Relaxed point defects in YWN3 (C2/c)

Each is one defect in a periodic cell, named by the atoms that it adds and removes. Nearby atoms may have rearranged, and its site needn't be the most stable one. Unless it was free, the lattice is the bulk crystal's, which may come from another functional.

W in place of one N atom (N35W13Y12, charge -2, atomic moments summing to 0.8 μB), loosely relaxed in r2SCAN:
60
Lattice="0 -9.4884 0 -8.7436 0 -5.8023 7.7511 -4.7442 -5.8235" pbc="T T T"
N -0.031 -5.739 -10.82
Y -1.6 -7.203 -10.213
Y -1.257 -13.201 -10.129
N -3.016 -5.538 -9.658
W -1.211 -10.084 -9.62
N -2.794 -11.591 -9.509
N 1.643 -4.762 -8.369
N -4.165 -9.51 -8.243
N -1.157 -7.114 -7.939
N 4.518 -11.755 -7.786
N 4.226 -8.482 -7.746
N -1.25 -3.748 -7.708
W -0.465 -8.738 -7.507
W -5.879 -3.953 -7.371
W 5.147 -13.348 -7.311
Y 2.69 -10.373 -7.328
Y 2.725 -6.748 -7.275
Y -2.695 -5.553 -7.304
Y -2.728 -11.352 -7.114
W 0.469 -3.917 -7.086
W -5.258 -8.547 -6.955
N 1.302 -8.524 -6.833
N -4.404 -7.002 -6.74
N -4.171 -3.713 -6.676
N 1.105 -11.815 -6.607
N -7.013 -4.973 -6.273
N 3.838 -4.727 -6.178
N -1.601 -9.49 -6.086
N -4.754 -9.536 -5.395
N 0.583 -4.77 -5.399
N -6.972 -7.738 -5.298
N 6.117 -9.235 -5.217
N -2.373 -5.764 -4.968
N 3.147 -10.607 -4.93
N 3.383 -7.22 -4.925
N -2.151 -2.475 -4.838
W -6.756 -6.02 -4.654
Y 1.624 -8.652 -4.452
W 3.996 -5.572 -4.513
W -1.482 -10.342 -4.434
Y -3.678 -7.546 -4.337
Y -3.836 -3.924 -4.338
Y 1.67 -2.799 -4.325
W -0.691 -5.585 -4.23
W -6.089 -0.821 -4.247
W 4.768 -10.205 -4.128
N 0.26 -10.508 -3.823
N -0.054 -7.205 -3.824
N -5.101 -5.817 -3.753
N -5.439 -2.414 -3.765
N 2.8 -4.706 -3.306
N -2.624 -9.45 -3.163
N -0.68 -4.781 -2.51
N 1.891 -8.471 -2.161
N 2.105 -2.363 -1.973
Y 0.546 -6.757 -1.555
Y 0.528 -0.811 -1.503
W -1.818 -3.864 -1.251
N -1.194 -2.213 -0.992
N -0.897 -8.39 -0.784

W in place of one N atom (N35W13Y12, charge -4, atomic moments summing to 0.8 μB), loosely relaxed in r2SCAN:
60
Lattice="0 -9.4884 0 -8.7436 0 -5.8023 7.7511 -4.7442 -5.8235" pbc="T T T"
N -0.015 -5.741 -10.821
Y -1.559 -7.263 -10.203
Y -1.25 -13.182 -10.132
N -3.007 -5.561 -9.671
W -1.189 -10.108 -9.561
N -2.793 -11.596 -9.498
N 1.648 -4.775 -8.357
N -4.198 -9.547 -8.191
N -1.143 -7.074 -7.924
N 4.498 -11.748 -7.795
N 4.223 -8.49 -7.743
N -1.24 -3.762 -7.705
W -0.481 -8.73 -7.51
W -5.851 -3.939 -7.407
W 5.137 -13.344 -7.325
Y 2.653 -10.356 -7.345
Y 2.728 -6.78 -7.277
Y -2.687 -5.561 -7.321
Y -2.696 -11.343 -7.141
W 0.472 -3.938 -7.076
W 5.932 -8.642 -7.029
W -5.275 -8.546 -6.928
N 1.311 -8.519 -6.825
N -4.393 -7.01 -6.74
N -4.156 -3.703 -6.673
N 1.101 -11.827 -6.612
N -6.963 -5.008 -6.369
N 3.84 -4.743 -6.215
N -1.615 -9.462 -6.077
N -4.745 -9.516 -5.357
N 0.59 -4.767 -5.377
N -6.981 -7.728 -5.316
N 6.072 -9.22 -5.148
N 3.108 -10.579 -4.951
N -2.378 -5.762 -4.969
N 3.36 -7.2 -4.921
N -2.145 -2.468 -4.845
W -6.765 -5.978 -4.69
Y 1.627 -8.648 -4.457
W 4.014 -5.562 -4.537
W -1.485 -10.331 -4.44
Y -3.691 -7.529 -4.343
Y -3.817 -3.922 -4.335
Y 1.671 -2.774 -4.337
W -0.692 -5.588 -4.22
W -6.081 -0.822 -4.239
W 4.732 -10.208 -4.098
N 0.254 -10.501 -3.822
N -0.048 -7.217 -3.812
N -5.107 -5.799 -3.773
N -5.421 -2.419 -3.769
N 2.832 -4.658 -3.354
N -2.631 -9.443 -3.175
N -0.697 -4.807 -2.502
N 1.882 -8.48 -2.154
N 2.092 -2.355 -1.976
Y 0.515 -6.76 -1.556
Y 0.519 -0.812 -1.492
N -1.153 -2.251 -0.977
N -0.913 -8.403 -0.784

W in place of one Y atom (N36W13Y11, charge +3), loosely relaxed in r2SCAN:
60
Lattice="0 -9.4884 0 -8.7436 0 -5.8023 7.7511 -4.7442 -5.8235" pbc="T T T"
N -0.248 -5.527 -10.643
N -0.127 -12.066 -10.505
W -1.569 -13.328 -10.171
W 0.742 -10.443 -10.235
Y -1.552 -7.451 -10.173
N -2.987 -12.066 -9.845
N -2.86 -5.512 -9.704
N -0.378 -9.445 -9.065
N -3.852 -9.691 -8.397
N 1.79 -4.727 -8.363
N -1.196 -3.756 -8.145
N 4.241 -8.439 -7.875
N 4.555 -11.793 -7.782
N -0.973 -7.004 -7.846
W -0.319 -8.598 -7.365
W -5.846 -3.938 -7.362
W 5.147 -13.396 -7.309
Y -2.579 -11.462 -7.291
Y 2.817 -10.333 -7.272
Y 2.816 -6.692 -7.273
Y -2.66 -5.585 -7.275
W -5.013 -8.68 -7.157
W 0.492 -3.907 -7.233
N 1.086 -11.794 -6.755
N -4.265 -7.107 -6.782
N -4.102 -3.685 -6.763
N 1.397 -8.438 -6.675
N 6.839 -13.246 -6.403
N 3.838 -4.73 -6.187
N -1.541 -9.463 -6.143
N -7.011 -4.952 -6.131
N 6.011 -9.442 -5.477
N 0.501 -4.746 -5.548
N -4.955 -9.45 -5.444
N -2.095 -2.452 -4.971
N 3.169 -10.605 -4.925
N -2.387 -5.75 -4.921
N 3.483 -7.162 -4.848
W -1.452 -10.34 -4.469
W 4.074 -5.523 -4.5
Y -3.732 -7.565 -4.374
Y -3.826 -3.857 -4.394
W 4.885 -10.435 -4.311
Y 1.705 -8.6 -4.328
W -0.667 -5.597 -4.253
Y 1.609 -2.821 -4.345
W -6.196 -0.784 -4.224
N -5.598 -2.421 -3.868
N 0.266 -10.492 -3.796
N -5.293 -5.865 -3.787
N -0.026 -7.196 -3.745
N 2.844 -4.699 -3.278
N -2.612 -9.486 -3.17
N -0.575 -4.712 -2.584
N 1.99 -8.433 -1.965
N 2.147 -2.367 -1.932
Y 0.463 -6.718 -1.425
W -1.795 -3.852 -1.358
Y 0.547 -0.839 -1.438
N -1.149 -2.255 -0.876

W in place of one Y atom (N36W13Y11, charge +2, atomic moments summing to 1 μB), loosely relaxed in r2SCAN:
60
Lattice="0 -9.4884 0 -8.7436 0 -5.8023 7.7511 -4.7442 -5.8235" pbc="T T T"
N -0.235 -5.552 -10.64
N -0.129 -12.049 -10.513
W -1.567 -13.349 -10.18
W 0.736 -10.44 -10.24
Y -1.548 -7.453 -10.172
N -2.991 -12.045 -9.84
N -2.862 -5.534 -9.702
N -0.386 -9.439 -9.068
N -3.853 -9.684 -8.381
N 1.779 -4.744 -8.353
N -1.184 -3.745 -8.1
N 4.241 -8.441 -7.871
N 4.545 -11.784 -7.802
N -0.976 -7.007 -7.839
W -0.318 -8.602 -7.367
W -5.849 -3.937 -7.364
W 5.144 -13.386 -7.325
Y -2.583 -11.465 -7.298
Y 2.815 -10.342 -7.268
Y 2.816 -6.697 -7.271
Y -2.652 -5.568 -7.281
W -5.007 -8.673 -7.163
W 0.49 -3.904 -7.217
N -4.256 -7.099 -6.786
N -4.105 -3.686 -6.759
N 1.089 -11.784 -6.746
N 1.398 -8.44 -6.674
N 3.846 -4.738 -6.193
N -1.539 -9.47 -6.15
N -7.011 -4.954 -6.148
N 6.028 -9.44 -5.477
N 0.505 -4.745 -5.526
N -4.977 -9.427 -5.438
N -2.103 -2.454 -4.962
N 3.165 -10.605 -4.922
N -2.387 -5.752 -4.923
N 3.476 -7.165 -4.849
W -1.452 -10.341 -4.472
W 4.079 -5.526 -4.505
Y -3.746 -7.561 -4.378
Y -3.829 -3.864 -4.39
W 4.89 -10.436 -4.309
Y 1.711 -8.609 -4.325
Y 1.619 -2.814 -4.345
W -0.668 -5.598 -4.248
W -6.193 -0.795 -4.216
N -5.588 -2.435 -3.865
N 0.264 -10.493 -3.789
N -0.019 -7.199 -3.757
N -5.295 -5.864 -3.79
N 2.852 -4.689 -3.287
N -2.618 -9.484 -3.192
N -0.577 -4.72 -2.576
N 1.992 -8.427 -1.971
N 2.142 -2.365 -1.931
Y 0.456 -6.723 -1.421
W -1.793 -3.854 -1.352
Y 0.547 -0.82 -1.424
N -1.14 -2.257 -0.877
N -0.924 -8.494 -0.633
